Relaxed structures from a DFT study of an adlayer of NH on Cu(111)

They can include metastable forms and reference structures, such as a clean host or a free molecule. Learned potentials proposed many of the starting structures, and made any amorphous part.

A slab (Cu64HN), relaxed in rev-vdW-DF2 with the first 32 atoms held:
66
Lattice="10.2041 0 0 -5.102 8.837 0 0 0 22.5" pbc="T T F"
Cu 1.276 0.736 6
Cu 3.826 0.736 6
Cu 6.378 0.736 6
Cu 8.929 0.736 6
Cu 0 2.946 6
Cu 2.551 2.946 6
Cu 5.102 2.946 6
Cu 7.653 2.946 6
Cu -1.276 5.155 6
Cu 1.275 5.155 6
Cu 3.826 5.155 6
Cu 6.378 5.155 6
Cu -2.551 7.364 6
Cu 0 7.364 6
Cu 2.551 7.364 6
Cu 5.102 7.364 6
Cu 0 0 8.083
Cu 2.551 0 8.083
Cu 5.102 0 8.083
Cu 7.653 0 8.083
Cu -1.276 2.209 8.083
Cu 1.275 2.209 8.083
Cu 3.826 2.209 8.083
Cu 6.378 2.209 8.083
Cu -2.551 4.418 8.083
Cu 0 4.418 8.083
Cu 2.551 4.418 8.083
Cu 5.102 4.418 8.083
Cu -3.827 6.628 8.083
Cu -1.276 6.628 8.083
Cu 1.276 6.628 8.083
Cu 3.826 6.628 8.083
Cu 2.521 1.488 10.143
Cu 5.075 1.488 10.149
Cu 7.631 1.488 10.148
Cu 3.798 3.701 10.143
Cu 6.358 3.698 10.144
Cu 5.074 5.912 10.133
Cu -3.858 8.114 10.133
Cu -1.299 8.11 10.144
Cu 1.251 8.112 10.148
Cu 3.805 8.113 10.13
Cu -0.031 1.508 10.176
Cu -1.29 3.701 10.166
Cu 1.242 3.701 10.157
Cu -2.554 5.893 10.178
Cu -0.024 5.894 10.166
Cu 2.505 5.901 10.176
Cu 1.25 0.734 12.198
Cu 8.885 0.73 12.197
Cu 3.791 0.755 12.214
Cu 6.341 0.758 12.214
Cu 2.547 2.948 12.184
Cu 7.587 2.943 12.191
Cu 5.069 2.967 12.214
Cu 3.816 5.179 12.198
Cu 6.319 5.181 12.201
Cu -2.602 7.402 12.201
Cu -0.031 7.422 12.191
Cu 2.535 7.405 12.197
Cu 5.068 7.384 12.21
Cu -0.043 2.871 12.303
Cu -1.384 5.217 12.322
Cu 1.319 5.23 12.303
N -0.021 4.43 13.382
H -0.016 4.428 14.407

A slab (Cu64HN), relaxed in rev-vdW-DF2 with the first 32 atoms held:
66
Lattice="10.2041 0 0 -5.102 8.837 0 0 0 22.5" pbc="T T F"
Cu 1.276 0.736 6
Cu 3.826 0.736 6
Cu 6.378 0.736 6
Cu 8.929 0.736 6
Cu 0 2.946 6
Cu 2.551 2.946 6
Cu 5.102 2.946 6
Cu 7.653 2.946 6
Cu -1.276 5.155 6
Cu 1.275 5.155 6
Cu 3.826 5.155 6
Cu 6.378 5.155 6
Cu -2.551 7.364 6
Cu 0 7.364 6
Cu 2.551 7.364 6
Cu 5.102 7.364 6
Cu 0 0 8.083
Cu 2.551 0 8.083
Cu 5.102 0 8.083
Cu 7.653 0 8.083
Cu -1.276 2.209 8.083
Cu 1.275 2.209 8.083
Cu 3.826 2.209 8.083
Cu 6.378 2.209 8.083
Cu -2.551 4.418 8.083
Cu 0 4.418 8.083
Cu 2.551 4.418 8.083
Cu 5.102 4.418 8.083
Cu -3.827 6.628 8.083
Cu -1.276 6.628 8.083
Cu 1.276 6.628 8.083
Cu 3.826 6.628 8.083
Cu -0.019 1.484 10.143
Cu 7.621 1.484 10.139
Cu -1.301 3.705 10.139
Cu 1.246 3.693 10.137
Cu 3.802 3.698 10.149
Cu 6.356 3.694 10.138
Cu 2.526 5.905 10.149
Cu 5.076 5.905 10.149
Cu 3.802 8.121 10.137
Cu 2.544 1.476 10.166
Cu 5.064 1.484 10.167
Cu -2.58 5.919 10.167
Cu -0.025 5.925 10.165
Cu -3.832 8.105 10.166
Cu -1.3 8.115 10.154
Cu 1.234 8.105 10.165
Cu 1.212 0.773 12.197
Cu 6.381 0.78 12.195
Cu 8.895 0.753 12.208
Cu -0.031 2.966 12.208
Cu 2.512 2.985 12.198
Cu 5.074 2.99 12.196
Cu 7.622 2.963 12.205
Cu -1.312 5.13 12.195
Cu 1.257 5.162 12.201
Cu 3.791 5.175 12.222
Cu 6.325 5.157 12.196
Cu 2.535 7.377 12.201
Cu 5.049 7.378 12.198
Cu 3.809 0.843 12.322
Cu -2.652 7.326 12.322
Cu 0.02 7.352 12.315
N -1.324 8.129 13.414
H -1.321 8.127 14.438

A slab (Cu64H4N4), relaxed in rev-vdW-DF2 with the first 32 atoms held:
72
Lattice="10.2041 0 0 -5.102 8.837 0 0 0 22.5" pbc="T T F"
Cu 1.276 0.736 6
Cu 3.826 0.736 6
Cu 6.378 0.736 6
Cu 8.929 0.736 6
Cu 0 2.946 6
Cu 2.551 2.946 6
Cu 5.102 2.946 6
Cu 7.653 2.946 6
Cu -1.276 5.155 6
Cu 1.275 5.155 6
Cu 3.826 5.155 6
Cu 6.378 5.155 6
Cu -2.551 7.364 6
Cu 0 7.364 6
Cu 2.551 7.364 6
Cu 5.102 7.364 6
Cu 0 0 8.083
Cu 2.551 0 8.083
Cu 5.102 0 8.083
Cu 7.653 0 8.083
Cu -1.276 2.209 8.083
Cu 1.275 2.209 8.083
Cu 3.826 2.209 8.083
Cu 6.378 2.209 8.083
Cu -2.551 4.418 8.083
Cu 0 4.418 8.083
Cu 2.551 4.418 8.083
Cu 5.102 4.418 8.083
Cu -3.827 6.628 8.083
Cu -1.276 6.628 8.083
Cu 1.276 6.628 8.083
Cu 3.826 6.628 8.083
Cu -0.014 1.472 10.137
Cu 5.088 1.472 10.137
Cu -1.295 3.694 10.133
Cu 1.27 3.695 10.137
Cu 3.807 3.694 10.133
Cu 6.372 3.695 10.137
Cu -2.565 5.89 10.137
Cu 2.537 5.89 10.137
Cu -3.846 8.112 10.133
Cu -1.282 8.113 10.137
Cu 1.256 8.112 10.133
Cu 3.82 8.113 10.137
Cu 2.532 1.484 10.226
Cu 7.634 1.484 10.226
Cu -0.019 5.902 10.226
Cu 5.083 5.902 10.226
Cu -0.018 2.956 12.125
Cu 5.085 2.956 12.125
Cu -2.569 7.374 12.125
Cu 2.534 7.374 12.125
Cu 1.301 0.778 12.303
Cu 3.76 0.775 12.285
Cu 6.403 0.778 12.303
Cu 8.862 0.775 12.285
Cu 2.528 2.904 12.303
Cu 7.63 2.904 12.303
Cu -1.251 5.196 12.303
Cu 1.208 5.194 12.285
Cu 3.852 5.196 12.303
Cu 6.311 5.194 12.285
Cu -0.023 7.322 12.303
Cu 5.079 7.322 12.303
N 5.075 0.016 13.403
N 10.177 0.016 13.403
N 2.524 4.434 13.403
N 7.626 4.434 13.403
H 5.051 0.03 14.426
H 10.154 0.029 14.426
H 2.5 4.448 14.426
H 7.602 4.448 14.426

A slab (Cu64H4N4), relaxed in rev-vdW-DF2 with the first 32 atoms held:
72
Lattice="10.2041 0 0 -5.102 8.837 0 0 0 22.5" pbc="T T F"
Cu 1.276 0.736 6
Cu 3.826 0.736 6
Cu 6.378 0.736 6
Cu 8.929 0.736 6
Cu 0 2.946 6
Cu 2.551 2.946 6
Cu 5.102 2.946 6
Cu 7.653 2.946 6
Cu -1.276 5.155 6
Cu 1.275 5.155 6
Cu 3.826 5.155 6
Cu 6.378 5.155 6
Cu -2.551 7.364 6
Cu 0 7.364 6
Cu 2.551 7.364 6
Cu 5.102 7.364 6
Cu 0 0 8.083
Cu 2.551 0 8.083
Cu 5.102 0 8.083
Cu 7.653 0 8.083
Cu -1.276 2.209 8.083
Cu 1.275 2.209 8.083
Cu 3.826 2.209 8.083
Cu 6.378 2.209 8.083
Cu -2.551 4.418 8.083
Cu 0 4.418 8.083
Cu 2.551 4.418 8.083
Cu 5.102 4.418 8.083
Cu -3.827 6.628 8.083
Cu -1.276 6.628 8.083
Cu 1.276 6.628 8.083
Cu 3.826 6.628 8.083
Cu -0.01 1.468 10.137
Cu 5.081 1.483 10.133
Cu -1.296 3.693 10.133
Cu 3.816 3.678 10.137
Cu -2.561 5.887 10.136
Cu 2.53 5.902 10.133
Cu -3.847 8.111 10.133
Cu 1.265 8.097 10.137
Cu 2.525 1.473 10.167
Cu 7.653 1.487 10.194
Cu 1.275 3.696 10.194
Cu 6.352 3.683 10.167
Cu -0.026 5.892 10.167
Cu 5.102 5.905 10.194
Cu -1.276 8.114 10.194
Cu 3.801 8.101 10.167
Cu 6.34 0.741 12.155
Cu -0.037 2.949 12.155
Cu 3.789 5.158 12.155
Cu -2.588 7.367 12.155
Cu 3.798 0.675 12.288
Cu 1.296 0.776 12.263
Cu 8.855 0.777 12.288
Cu 7.625 2.885 12.289
Cu 2.478 2.985 12.287
Cu 5.122 2.986 12.26
Cu 1.247 5.094 12.288
Cu -1.255 5.195 12.262
Cu 6.304 5.196 12.288
Cu 5.074 7.303 12.289
Cu -0.072 7.404 12.287
Cu 2.57 7.404 12.261
N 10.186 0.002 13.389
N 3.81 2.211 13.387
N 7.636 4.421 13.388
N 1.259 6.628 13.389
H 10.18 0.012 14.413
H 3.803 2.221 14.41
H 7.628 4.431 14.411
H 1.251 6.64 14.412

A slab (Cu64H4N4), relaxed in rev-vdW-DF2 with the first 32 atoms held:
72
Lattice="10.2041 0 0 -5.102 8.837 0 0 0 22.5" pbc="T T F"
Cu 1.276 0.736 6
Cu 3.826 0.736 6
Cu 6.378 0.736 6
Cu 8.929 0.736 6
Cu 0 2.946 6
Cu 2.551 2.946 6
Cu 5.102 2.946 6
Cu 7.653 2.946 6
Cu -1.276 5.155 6
Cu 1.275 5.155 6
Cu 3.826 5.155 6
Cu 6.378 5.155 6
Cu -2.551 7.364 6
Cu 0 7.364 6
Cu 2.551 7.364 6
Cu 5.102 7.364 6
Cu 0 0 8.083
Cu 2.551 0 8.083
Cu 5.102 0 8.083
Cu 7.653 0 8.083
Cu -1.276 2.209 8.083
Cu 1.275 2.209 8.083
Cu 3.826 2.209 8.083
Cu 6.378 2.209 8.083
Cu -2.551 4.418 8.083
Cu 0 4.418 8.083
Cu 2.551 4.418 8.083
Cu 5.102 4.418 8.083
Cu -3.827 6.628 8.083
Cu -1.276 6.628 8.083
Cu 1.276 6.628 8.083
Cu 3.826 6.628 8.083
Cu 1.263 3.689 10.121
Cu 6.366 3.689 10.121
Cu -1.287 8.108 10.121
Cu 3.814 8.107 10.121
Cu -0.029 1.489 10.169
Cu 2.55 1.487 10.166
Cu 5.074 1.49 10.169
Cu 7.652 1.487 10.167
Cu -1.288 3.675 10.167
Cu 3.814 3.676 10.167
Cu -2.579 5.908 10.169
Cu -0.001 5.905 10.167
Cu 2.522 5.908 10.169
Cu 5.101 5.906 10.166
Cu -3.839 8.094 10.166
Cu 1.263 8.094 10.166
Cu 1.254 0.749 12.163
Cu 6.356 0.749 12.163
Cu -1.297 5.167 12.163
Cu 3.805 5.168 12.163
Cu 3.809 0.796 12.299
Cu 8.911 0.795 12.299
Cu -0.061 2.931 12.299
Cu 2.57 2.935 12.292
Cu 5.042 2.932 12.299
Cu 7.672 2.934 12.292
Cu 1.258 5.214 12.298
Cu 6.36 5.215 12.298
Cu 2.491 7.349 12.298
Cu -2.611 7.35 12.298
Cu 0.019 7.353 12.292
Cu 5.122 7.354 12.291
N 1.255 3.693 13.421
N 6.358 3.695 13.422
N -1.295 8.113 13.422
N 3.806 8.111 13.422
H 1.276 3.682 14.444
H 6.378 3.683 14.445
H -1.275 8.101 14.445
H 3.827 8.099 14.445

A slab (Cu64H4N4), relaxed in rev-vdW-DF2 with the first 32 atoms held:
72
Lattice="10.2041 0 0 -5.102 8.837 0 0 0 22.5" pbc="T T F"
Cu 1.276 0.736 6
Cu 3.826 0.736 6
Cu 6.378 0.736 6
Cu 8.929 0.736 6
Cu 0 2.946 6
Cu 2.551 2.946 6
Cu 5.102 2.946 6
Cu 7.653 2.946 6
Cu -1.276 5.155 6
Cu 1.275 5.155 6
Cu 3.826 5.155 6
Cu 6.378 5.155 6
Cu -2.551 7.364 6
Cu 0 7.364 6
Cu 2.551 7.364 6
Cu 5.102 7.364 6
Cu 0 0 8.083
Cu 2.551 0 8.083
Cu 5.102 0 8.083
Cu 7.653 0 8.083
Cu -1.276 2.209 8.083
Cu 1.275 2.209 8.083
Cu 3.826 2.209 8.083
Cu 6.378 2.209 8.083
Cu -2.551 4.418 8.083
Cu 0 4.418 8.083
Cu 2.551 4.418 8.083
Cu 5.102 4.418 8.083
Cu -3.827 6.628 8.083
Cu -1.276 6.628 8.083
Cu 1.276 6.628 8.083
Cu 3.826 6.628 8.083
Cu 2.53 1.468 10.144
Cu 7.632 1.468 10.144
Cu -1.278 3.688 10.135
Cu 1.259 3.708 10.141
Cu 3.825 3.688 10.135
Cu 6.361 3.708 10.141
Cu -3.839 8.106 10.126
Cu 1.263 8.106 10.126
Cu 0.005 1.493 10.184
Cu 5.107 1.492 10.184
Cu -2.559 5.896 10.211
Cu -0.009 5.906 10.166
Cu 2.544 5.895 10.211
Cu 5.093 5.906 10.166
Cu -1.282 8.079 10.156
Cu 3.82 8.079 10.155
Cu 2.529 2.947 12.137
Cu 7.631 2.947 12.137
Cu 3.803 0.758 12.165
Cu 8.905 0.757 12.165
Cu 1.277 0.811 12.312
Cu 6.378 0.81 12.312
Cu -0.042 2.878 12.303
Cu 5.061 2.877 12.303
Cu -1.341 5.185 12.27
Cu 1.315 5.179 12.288
Cu 3.762 5.184 12.27
Cu 6.416 5.179 12.287
Cu -2.532 7.379 12.285
Cu -0.067 7.367 12.281
Cu 2.571 7.377 12.285
Cu 5.035 7.365 12.281
N -0.024 4.42 13.39
N 5.078 4.419 13.391
N -3.853 8.119 13.423
N 1.252 8.118 13.422
H -0.056 4.473 14.412
H 5.046 4.473 14.412
H -3.825 8.069 14.445
H 1.279 8.068 14.444

A slab (Cu64H6N6), relaxed in rev-vdW-DF2 with the first 32 atoms held:
76
Lattice="10.2041 0 0 -5.102 8.837 0 0 0 22.5" pbc="T T F"
Cu 1.276 0.736 6
Cu 3.826 0.736 6
Cu 6.378 0.736 6
Cu 8.929 0.736 6
Cu 0 2.946 6
Cu 2.551 2.946 6
Cu 5.102 2.946 6
Cu 7.653 2.946 6
Cu -1.276 5.155 6
Cu 1.275 5.155 6
Cu 3.826 5.155 6
Cu 6.378 5.155 6
Cu -2.551 7.364 6
Cu 0 7.364 6
Cu 2.551 7.364 6
Cu 5.102 7.364 6
Cu 0 0 8.083
Cu 2.551 0 8.083
Cu 5.102 0 8.083
Cu 7.653 0 8.083
Cu -1.276 2.209 8.083
Cu 1.275 2.209 8.083
Cu 3.826 2.209 8.083
Cu 6.378 2.209 8.083
Cu -2.551 4.418 8.083
Cu 0 4.418 8.083
Cu 2.551 4.418 8.083
Cu 5.102 4.418 8.083
Cu -3.827 6.628 8.083
Cu -1.276 6.628 8.083
Cu 1.276 6.628 8.083
Cu 3.826 6.628 8.083
Cu 1.269 3.685 10.131
Cu 6.336 3.689 10.144
Cu -2.555 5.905 10.148
Cu 3.846 8.106 10.114
Cu -0.003 1.481 10.166
Cu 2.531 1.479 10.156
Cu 5.106 1.475 10.156
Cu 7.644 1.48 10.164
Cu -1.296 3.711 10.162
Cu 3.826 3.672 10.16
Cu -0.012 5.901 10.166
Cu 2.551 5.898 10.173
Cu 5.074 5.912 10.153
Cu -3.83 8.079 10.155
Cu -1.295 8.097 10.186
Cu 1.295 8.116 10.176
Cu 6.337 5.127 12.117
Cu 1.286 0.644 12.208
Cu 8.963 0.744 12.198
Cu 3.77 0.898 12.174
Cu -0.032 2.865 12.241
Cu 7.656 2.989 12.165
Cu 3.889 5.14 12.229
Cu 1.353 5.198 12.238
Cu 0.172 7.313 12.206
Cu 2.695 7.321 12.236
Cu 6.367 0.731 12.337
Cu 2.459 2.92 12.252
Cu -1.417 5.284 12.334
N -0.004 4.413 13.304
Cu 5.455 7.231 13.379
N -0.411 8.666 13.435
Cu 5.241 3.184 13.538
N -3.175 6.216 13.545
Cu -1.974 7.617 13.464
N 3.878 8.17 13.466
N 6.753 2.158 13.61
N 3.519 3.809 13.555
H 5.005 0.186 14.343
H 0.027 4.401 14.329
H 7.373 2.1 14.425
H 3.09 4.139 14.426
H -3.159 5.705 14.438
H 3.513 8.422 14.392

A slab (Cu64H6N6), relaxed in rev-vdW-DF2 with the first 32 atoms held:
76
Lattice="10.2041 0 0 -5.102 8.837 0 0 0 22.5" pbc="T T F"
Cu 1.276 0.736 6
Cu 3.826 0.736 6
Cu 6.378 0.736 6
Cu 8.929 0.736 6
Cu 0 2.946 6
Cu 2.551 2.946 6
Cu 5.102 2.946 6
Cu 7.653 2.946 6
Cu -1.276 5.155 6
Cu 1.275 5.155 6
Cu 3.826 5.155 6
Cu 6.378 5.155 6
Cu -2.551 7.364 6
Cu 0 7.364 6
Cu 2.551 7.364 6
Cu 5.102 7.364 6
Cu 0 0 8.083
Cu 2.551 0 8.083
Cu 5.102 0 8.083
Cu 7.653 0 8.083
Cu -1.276 2.209 8.083
Cu 1.275 2.209 8.083
Cu 3.826 2.209 8.083
Cu 6.378 2.209 8.083
Cu -2.551 4.418 8.083
Cu 0 4.418 8.083
Cu 2.551 4.418 8.083
Cu 5.102 4.418 8.083
Cu -3.827 6.628 8.083
Cu -1.276 6.628 8.083
Cu 1.276 6.628 8.083
Cu 3.826 6.628 8.083
Cu 2.526 1.512 10.126
Cu 5.106 1.452 10.138
Cu 6.366 3.641 10.122
Cu 3.801 3.683 10.12
Cu -2.545 5.895 10.147
Cu 2.568 5.925 10.149
Cu 5.104 5.908 10.127
Cu -3.784 8.118 10.143
Cu 7.643 1.424 10.182
Cu -0.045 1.526 10.234
Cu -1.303 3.713 10.178
Cu 1.255 3.696 10.184
Cu -0.018 5.897 10.163
Cu -1.275 8.083 10.157
Cu 1.269 8.075 10.166
Cu 3.898 8.122 10.2
Cu 3.739 0.82 12.096
Cu 6.311 4.998 12.107
Cu 1.34 0.646 12.156
Cu 5.058 2.89 12.192
Cu 7.604 2.854 12.178
Cu 1.369 5.246 12.153
Cu 3.812 5.21 12.202
Cu 2.657 7.383 12.234
Cu 6.192 0.654 12.298
Cu -0.182 3.305 12.34
Cu 5.31 7.304 12.255
Cu 9.257 0.939 13.126
Cu 2.349 2.793 13.163
N 7.665 0.061 13.37
N 3.902 3.765 13.428
Cu -1.863 5.264 13.375
Cu -2.306 7.767 13.384
N 0.683 1.889 13.482
N 0.008 4.994 13.513
N -3.539 6.328 13.463
Cu 0.059 6.904 13.462
N -0.577 8.667 13.533
H 2.294 8.697 14.341
H 4.601 0.347 14.418
H 4.246 3.917 14.381
H 0.362 4.628 14.406
H 6.202 6.185 14.371
H 0.717 1.787 14.507

A slab (Cu64H6N6), relaxed in rev-vdW-DF2 with the first 32 atoms held:
76
Lattice="10.2041 0 0 -5.102 8.837 0 0 0 22.5" pbc="T T F"
Cu 1.276 0.736 6
Cu 3.826 0.736 6
Cu 6.378 0.736 6
Cu 8.929 0.736 6
Cu 0 2.946 6
Cu 2.551 2.946 6
Cu 5.102 2.946 6
Cu 7.653 2.946 6
Cu -1.276 5.155 6
Cu 1.275 5.155 6
Cu 3.826 5.155 6
Cu 6.378 5.155 6
Cu -2.551 7.364 6
Cu 0 7.364 6
Cu 2.551 7.364 6
Cu 5.102 7.364 6
Cu 0 0 8.083
Cu 2.551 0 8.083
Cu 5.102 0 8.083
Cu 7.653 0 8.083
Cu -1.276 2.209 8.083
Cu 1.275 2.209 8.083
Cu 3.826 2.209 8.083
Cu 6.378 2.209 8.083
Cu -2.551 4.418 8.083
Cu 0 4.418 8.083
Cu 2.551 4.418 8.083
Cu 5.102 4.418 8.083
Cu -3.827 6.628 8.083
Cu -1.276 6.628 8.083
Cu 1.276 6.628 8.083
Cu 3.826 6.628 8.083
Cu 5.106 1.479 10.145
Cu 1.249 3.687 10.134
Cu 3.838 3.674 10.145
Cu 6.347 3.674 10.123
Cu 2.547 5.883 10.15
Cu -0.017 1.495 10.162
Cu 2.532 1.499 10.153
Cu 7.631 1.46 10.181
Cu -1.322 3.702 10.159
Cu -2.536 5.901 10.168
Cu -0.018 5.895 10.158
Cu 5.101 5.915 10.16
Cu -3.803 8.105 10.156
Cu -1.288 8.103 10.187
Cu 1.267 8.111 10.18
Cu 3.868 8.106 10.153
Cu 6.331 5.045 12.117
Cu 2.647 7.356 12.144
Cu 1.327 0.799 12.248
Cu 8.829 0.782 12.241
Cu 3.79 0.949 12.166
Cu -0.071 2.965 12.212
Cu 2.498 2.979 12.226
Cu 7.618 2.985 12.189
Cu 1.319 5.187 12.214
Cu 3.861 5.196 12.216
Cu 0.115 7.25 12.242
Cu 6.342 0.672 12.376
Cu 5.294 7.26 12.38
N -0.035 0.074 13.339
Cu -1.663 5.22 13.287
N 0.024 4.453 13.406
Cu -2.092 7.71 13.404
N -0.453 8.659 13.416
Cu 5.169 3.145 13.541
N -3.292 6.276 13.483
N 6.695 2.129 13.623
N 3.496 3.904 13.558
H 4.945 0.126 14.349
H 0.01 0.108 14.362
H 0.353 4.217 14.351
H 3.053 4.211 14.429
H 6.494 6.076 14.402
H 7.278 2.07 14.463

A slab (Cu64H6N6), relaxed in rev-vdW-DF2 with the first 32 atoms held:
76
Lattice="10.2041 0 0 -5.102 8.837 0 0 0 22.5" pbc="T T F"
Cu 1.276 0.736 6
Cu 3.826 0.736 6
Cu 6.378 0.736 6
Cu 8.929 0.736 6
Cu 0 2.946 6
Cu 2.551 2.946 6
Cu 5.102 2.946 6
Cu 7.653 2.946 6
Cu -1.276 5.155 6
Cu 1.275 5.155 6
Cu 3.826 5.155 6
Cu 6.378 5.155 6
Cu -2.551 7.364 6
Cu 0 7.364 6
Cu 2.551 7.364 6
Cu 5.102 7.364 6
Cu 0 0 8.083
Cu 2.551 0 8.083
Cu 5.102 0 8.083
Cu 7.653 0 8.083
Cu -1.276 2.209 8.083
Cu 1.275 2.209 8.083
Cu 3.826 2.209 8.083
Cu 6.378 2.209 8.083
Cu -2.551 4.418 8.083
Cu 0 4.418 8.083
Cu 2.551 4.418 8.083
Cu 5.102 4.418 8.083
Cu -3.827 6.628 8.083
Cu -1.276 6.628 8.083
Cu 1.276 6.628 8.083
Cu 3.826 6.628 8.083
Cu 5.097 1.486 10.127
Cu -2.539 5.917 10.139
Cu 2.535 5.883 10.119
Cu -3.833 8.096 10.145
Cu 0.002 1.494 10.182
Cu 2.559 1.486 10.154
Cu 7.654 1.482 10.158
Cu -1.293 3.663 10.173
Cu 1.237 3.698 10.169
Cu 3.817 3.689 10.161
Cu 6.399 3.698 10.155
Cu 0.013 5.887 10.156
Cu 5.098 5.904 10.171
Cu -1.292 8.099 10.158
Cu 1.265 8.097 10.164
Cu 3.823 8.105 10.191
Cu -1.321 5.207 12.122
Cu 1.444 0.686 12.173
Cu 6.363 0.68 12.197
Cu 8.783 0.713 12.234
Cu 3.845 0.803 12.238
Cu 2.452 2.963 12.208
Cu 5.052 3.005 12.204
Cu 3.805 5.117 12.203
Cu 6.4 5.134 12.173
Cu -0.032 7.296 12.217
Cu 2.468 7.325 12.222
Cu 5.083 7.404 12.331
Cu 7.84 3.157 13.165
Cu 0.993 4.925 13.254
N 0.054 0.484 13.44
N 6.284 2.171 13.376
N 2.569 5.864 13.43
Cu 0.049 2.369 13.507
Cu -2.444 7.159 13.529
N -0.994 8.284 13.544
N -0.69 4.095 13.601
N 6.118 6.348 13.607
H 5.966 1.997 14.337
H 0.176 0.031 14.351
H 5.763 5.875 14.444
H 2.932 6.025 14.376
H -0.497 8.468 14.422
H -0.904 4.472 14.537

A slab (Cu64H8N8), relaxed in rev-vdW-DF2 with the first 32 atoms held:
80
Lattice="10.2041 0 0 -5.102 8.837 0 0 0 22.5" pbc="T T F"
Cu 1.276 0.736 6
Cu 3.826 0.736 6
Cu 6.378 0.736 6
Cu 8.929 0.736 6
Cu 0 2.946 6
Cu 2.551 2.946 6
Cu 5.102 2.946 6
Cu 7.653 2.946 6
Cu -1.276 5.155 6
Cu 1.275 5.155 6
Cu 3.826 5.155 6
Cu 6.378 5.155 6
Cu -2.551 7.364 6
Cu 0 7.364 6
Cu 2.551 7.364 6
Cu 5.102 7.364 6
Cu 0 0 8.083
Cu 2.551 0 8.083
Cu 5.102 0 8.083
Cu 7.653 0 8.083
Cu -1.276 2.209 8.083
Cu 1.275 2.209 8.083
Cu 3.826 2.209 8.083
Cu 6.378 2.209 8.083
Cu -2.551 4.418 8.083
Cu 0 4.418 8.083
Cu 2.551 4.418 8.083
Cu 5.102 4.418 8.083
Cu -3.827 6.628 8.083
Cu -1.276 6.628 8.083
Cu 1.276 6.628 8.083
Cu 3.826 6.628 8.083
Cu 5.11 1.479 10.103
Cu 7.648 1.47 10.106
Cu -1.268 3.688 10.103
Cu 1.271 3.679 10.106
Cu -0.024 5.886 10.149
Cu 2.559 5.897 10.104
Cu 5.098 5.888 10.106
Cu -3.818 8.107 10.104
Cu -1.28 8.097 10.106
Cu 3.802 8.096 10.149
Cu 2.527 1.468 10.15
Cu 6.353 3.678 10.15
Cu 0.001 1.476 10.344
Cu 3.827 3.686 10.343
Cu -2.55 5.895 10.344
Cu 1.276 8.104 10.344
Cu 3.939 0.714 12.103
Cu 7.765 2.924 12.103
Cu 1.387 5.133 12.103
Cu 5.214 7.343 12.102
Cu 8.518 0.581 12.241
Cu 2.14 2.791 12.242
Cu 5.968 5.001 12.243
Cu -0.41 7.209 12.241
Cu 1.624 0.324 12.405
Cu 5.449 2.535 12.403
Cu -0.929 4.744 12.402
Cu 2.898 6.952 12.405
N -0.094 0.183 13.333
N 6.96 1.595 13.333
Cu 0.047 2.044 13.346
N 3.732 2.394 13.333
N 0.583 3.802 13.332
Cu 3.874 4.255 13.347
N -2.644 4.603 13.335
N 4.411 6.012 13.332
N 1.182 6.813 13.334
N -1.967 8.222 13.335
Cu 1.323 8.673 13.346
Cu -2.501 6.463 13.35
H 7.19 1.919 14.285
H 3.653 1.993 14.277
H 0.812 4.126 14.284
H 7.481 4.2 14.278
H 4.642 6.336 14.284
H 1.102 6.412 14.278
H -1.735 8.547 14.286
H 4.928 8.619 14.277

A slab (Cu64H8N8), relaxed in rev-vdW-DF2 with the first 32 atoms held:
80
Lattice="10.2041 0 0 -5.102 8.837 0 0 0 22.5" pbc="T T F"
Cu 1.276 0.736 6
Cu 3.826 0.736 6
Cu 6.378 0.736 6
Cu 8.929 0.736 6
Cu 0 2.946 6
Cu 2.551 2.946 6
Cu 5.102 2.946 6
Cu 7.653 2.946 6
Cu -1.276 5.155 6
Cu 1.275 5.155 6
Cu 3.826 5.155 6
Cu 6.378 5.155 6
Cu -2.551 7.364 6
Cu 0 7.364 6
Cu 2.551 7.364 6
Cu 5.102 7.364 6
Cu 0 0 8.083
Cu 2.551 0 8.083
Cu 5.102 0 8.083
Cu 7.653 0 8.083
Cu -1.276 2.209 8.083
Cu 1.275 2.209 8.083
Cu 3.826 2.209 8.083
Cu 6.378 2.209 8.083
Cu -2.551 4.418 8.083
Cu 0 4.418 8.083
Cu 2.551 4.418 8.083
Cu 5.102 4.418 8.083
Cu -3.827 6.628 8.083
Cu -1.276 6.628 8.083
Cu 1.276 6.628 8.083
Cu 3.826 6.628 8.083
Cu 2.548 1.432 10.124
Cu 5.072 1.468 10.144
Cu -1.3 3.71 10.143
Cu 1.296 3.665 10.142
Cu -2.571 5.899 10.129
Cu 2.555 5.929 10.111
Cu 5.107 5.922 10.113
Cu -1.3 8.039 10.13
Cu 1.222 8.126 10.147
Cu 7.658 1.443 10.163
Cu 6.355 3.648 10.157
Cu 0.013 5.882 10.239
Cu -3.834 8.11 10.187
Cu 3.845 8.127 10.173
Cu 0.013 1.504 10.252
Cu 3.831 3.701 10.252
Cu 3.813 0.616 12.117
Cu 6.303 5.09 12.118
Cu 2.408 7.466 12.109
Cu 2.393 2.615 12.244
Cu 7.715 2.913 12.194
Cu -0.083 3.252 12.214
Cu 1.547 5.074 12.202
Cu 3.92 5.522 12.211
Cu 6.367 0.82 12.264
Cu -1.55 5.401 12.309
Cu 4.725 3.384 13.27
N 3.026 4.145 13.31
N 6.28 2.45 13.372
N 0.027 5.044 13.41
Cu 0.163 6.899 13.394
N 0.027 8.702 13.371
Cu 8.716 0.286 13.533
N -1.021 2.09 13.541
N 2.531 0.984 13.598
Cu 0.723 1.363 13.644
N -3.061 6.121 13.59
Cu -2.624 7.942 13.611
Cu 5.378 6.803 13.695
N 3.581 7.267 13.651
H 5.044 0.35 14.275
H 6.676 2.291 14.31
H 2.71 4.318 14.274
H 3.063 1.357 14.396
H -1.253 2.598 14.406
H 0.058 4.65 14.358
H -2.841 5.59 14.443
H 3.035 6.891 14.438
